Relaxed structures: Fm-3m Al(100) on F-43m TiPtGe(100)

9 cells of Al(100) on 4 of TiPtGe(100), with [01-1] along [01-1]; the film is strained by −0.5% and −0.5% in the plane and +0.7% along its normal. The learned potential PET-MAD placed the film on the substrate, for up to three pairs of terminations. DFT then relaxed up to 6 Å on each side of the interface, with the rest of the substrate held and the rest of the film rigid, and the same atoms of each slab alone.

The strained slab of Fm-3m Al(100) alone (Al54), relaxed in r2SCAN+rVV10:
54
Lattice="0 8.3962 0 -8.3962 0 0 0 0 24" pbc="T T F"
Al -6.281 1.423 7.122
Al -3.483 1.423 7.122
Al -0.684 1.423 7.122
Al -6.281 4.221 7.122
Al -3.483 4.221 7.122
Al -0.684 4.221 7.122
Al -6.281 7.02 7.122
Al -3.483 7.02 7.122
Al -0.684 7.02 7.122
Al -7.681 0.023 9.075
Al -4.882 0.023 9.075
Al -2.083 0.023 9.075
Al -7.681 2.822 9.075
Al -4.882 2.822 9.075
Al -2.083 2.822 9.075
Al -7.681 5.621 9.075
Al -4.882 5.621 9.075
Al -2.083 5.621 9.075
Al -6.281 1.423 10.987
Al -3.482 1.423 10.987
Al -0.684 1.423 10.987
Al -6.281 4.222 10.987
Al -3.482 4.222 10.987
Al -0.684 4.222 10.987
Al -6.281 7.02 10.987
Al -3.482 7.02 10.987
Al -0.684 7.02 10.987
Al -7.681 0.024 13.014
Al -4.882 0.024 13.014
Al -2.083 0.024 13.014
Al -7.681 2.823 13.014
Al -4.882 2.823 13.014
Al -2.083 2.823 13.014
Al -7.681 5.621 13.014
Al -4.882 5.621 13.014
Al -2.083 5.621 13.014
Al -6.283 1.422 15.036
Al -3.485 1.422 15.036
Al -0.686 1.422 15.036
Al -6.283 4.221 15.036
Al -3.485 4.221 15.036
Al -0.686 4.221 15.036
Al -6.283 7.019 15.036
Al -3.485 7.019 15.036
Al -0.686 7.019 15.036
Al -7.682 0.021 17.073
Al -4.884 0.021 17.073
Al -2.085 0.021 17.073
Al -7.682 2.82 17.073
Al -4.884 2.82 17.073
Al -2.085 2.82 17.073
Al -7.682 5.618 17.073
Al -4.884 5.618 17.073
Al -2.085 5.618 17.073
